Relaxed structures: Fm-3m Au(100) on Fm-3m Ir(100)

8 cells of Au(100) on 9 of Ir(100), with [010] along [011]; the film is strained by −1.1% and −1.1% in the plane and +1.8% along its normal. The learned potential PET-MAD placed the film on the substrate, for up to three pairs of terminations. DFT then relaxed up to 6 Å on each side of the interface, with the rest of the substrate held and the rest of the film rigid, and the same atoms of each slab alone.

The interface (Au48Ir63), relaxed in r2SCAN+rVV10:
111
Lattice="8.1302 0 0 0 8.1302 0 0 0 38.4" pbc="T T F"
Ir 0.005 2.704 7.101
Ir 2.715 2.704 7.101
Ir 5.425 2.704 7.101
Ir 0.005 5.414 7.101
Ir 2.715 5.414 7.101
Ir 5.425 5.414 7.101
Ir 0.005 8.124 7.101
Ir 2.715 8.124 7.101
Ir 5.425 8.124 7.101
Ir 1.358 1.351 8.925
Ir 4.068 1.351 8.925
Ir 6.778 1.351 8.925
Ir 1.358 4.062 8.925
Ir 4.068 4.062 8.925
Ir 6.778 4.062 8.925
Ir 1.358 6.772 8.925
Ir 4.068 6.772 8.925
Ir 6.778 6.772 8.925
Ir 0.001 2.709 10.853
Ir 2.711 2.709 10.853
Ir 5.421 2.709 10.853
Ir 0.001 5.419 10.853
Ir 2.711 5.419 10.853
Ir 5.421 5.419 10.853
Ir 0.001 8.129 10.853
Ir 2.711 8.129 10.853
Ir 5.421 8.129 10.853
Ir 1.355 1.355 12.784
Ir 4.065 1.355 12.784
Ir 6.775 1.355 12.784
Ir 1.355 4.065 12.784
Ir 4.065 4.065 12.784
Ir 6.775 4.065 12.784
Ir 1.355 6.775 12.784
Ir 4.065 6.775 12.784
Ir 6.775 6.775 12.784
Ir 0.003 0.007 14.717
Ir 5.421 0 14.716
Ir 0.001 2.71 14.73
Ir 2.705 2.713 14.712
Ir 5.427 2.713 14.716
Ir 0.004 5.415 14.712
Ir 2.71 5.419 14.726
Ir 5.415 5.416 14.718
Ir 2.706 8.124 14.717
Ir 4.061 1.359 16.631
Ir 4.065 6.775 16.648
Ir 6.78 6.771 16.632
Ir 1.359 1.356 16.655
Ir 6.774 1.354 16.651
Ir 1.355 4.066 16.67
Ir 4.063 4.06 16.65
Ir 6.777 4.069 16.655
Ir 1.35 6.773 16.65
Ir 2.716 0.015 18.492
Ir 5.42 0.001 18.473
Ir 2.718 2.704 18.48
Ir 5.402 2.705 18.49
Ir 2.71 5.42 18.55
Ir 5.435 5.425 18.494
Ir 8.124 5.427 18.481
Ir 8.126 8.112 18.492
Ir -0.001 2.709 18.566
Au 4.233 1.132 20.61
Au 6.542 6.954 20.614
Au 4.28 4.945 20.835
Au 2.213 7 20.831
Au 0.351 1.06 20.879
Au 6.465 3.076 20.879
Au 2.241 3.067 21.028
Au 0.34 4.963 21.035
Au 4.388 7.116 22.705
Au 6.336 0.931 22.784
Au 2.362 0.927 22.948
Au 4.386 2.974 22.951
Au 6.33 5.087 22.953
Au 0.25 7.113 22.953
Au 0.248 2.971 23.091
Au 2.365 5.089 23.065
Au 4.367 0.951 25.001
Au 4.365 5.06 25.049
Au 2.335 7.091 25.048
Au 6.356 7.094 25.002
Au 0.269 0.954 25.055
Au 2.337 2.992 25.059
Au 6.359 2.994 25.055
Au 0.267 5.062 25.059
Au 2.316 0.976 27.129
Au 6.381 0.976 27.129
Au 0.283 3.009 27.129
Au 4.348 3.009 27.129
Au 2.316 5.041 27.129
Au 6.381 5.041 27.129
Au 0.283 7.074 27.129
Au 4.348 7.074 27.129
Au 0.277 0.968 29.236
Au 4.342 0.968 29.236
Au 2.309 3.001 29.236
Au 6.375 3.001 29.236
Au 0.277 5.033 29.236
Au 4.342 5.033 29.236
Au 2.309 7.066 29.236
Au 6.375 7.066 29.236
Au 2.31 0.968 31.321
Au 6.375 0.968 31.321
Au 0.278 3.001 31.321
Au 4.343 3.001 31.321
Au 2.31 5.033 31.321
Au 6.375 5.033 31.321
Au 0.278 7.066 31.321
Au 4.343 7.066 31.321

The strained slab of Fm-3m Au(100) alone (Au48), relaxed in r2SCAN+rVV10:
48
Lattice="8.1302 0 0 0 8.1302 0 0 0 24" pbc="T T F"
Au 0.28 0.974 6.761
Au 4.345 0.974 6.761
Au 2.312 3.007 6.761
Au 6.377 3.007 6.761
Au 0.28 5.039 6.761
Au 4.345 5.039 6.761
Au 2.312 7.072 6.761
Au 6.377 7.072 6.761
Au 2.31 0.975 8.846
Au 6.375 0.975 8.846
Au 0.278 3.007 8.846
Au 4.343 3.007 8.846
Au 2.31 5.04 8.846
Au 6.375 5.04 8.846
Au 0.278 7.072 8.846
Au 4.343 7.072 8.846
Au 0.278 0.975 10.951
Au 4.343 0.975 10.951
Au 2.31 3.007 10.951
Au 6.375 3.007 10.951
Au 0.278 5.04 10.951
Au 4.343 5.04 10.951
Au 2.31 7.072 10.951
Au 6.375 7.072 10.951
Au 2.313 0.976 13.048
Au 6.378 0.976 13.048
Au 0.281 3.009 13.048
Au 4.346 3.009 13.048
Au 2.313 5.041 13.048
Au 6.378 5.041 13.048
Au 0.281 7.074 13.048
Au 4.346 7.074 13.048
Au 0.275 0.968 15.154
Au 4.34 0.968 15.154
Au 2.307 3.001 15.154
Au 6.372 3.001 15.154
Au 0.275 5.033 15.154
Au 4.34 5.033 15.154
Au 2.307 7.066 15.154
Au 6.372 7.066 15.154
Au 2.308 0.968 17.239
Au 6.373 0.968 17.239
Au 0.275 3.001 17.239
Au 4.34 3.001 17.239
Au 2.308 5.034 17.239
Au 6.373 5.034 17.239
Au 0.275 7.066 17.239
Au 4.34 7.066 17.239
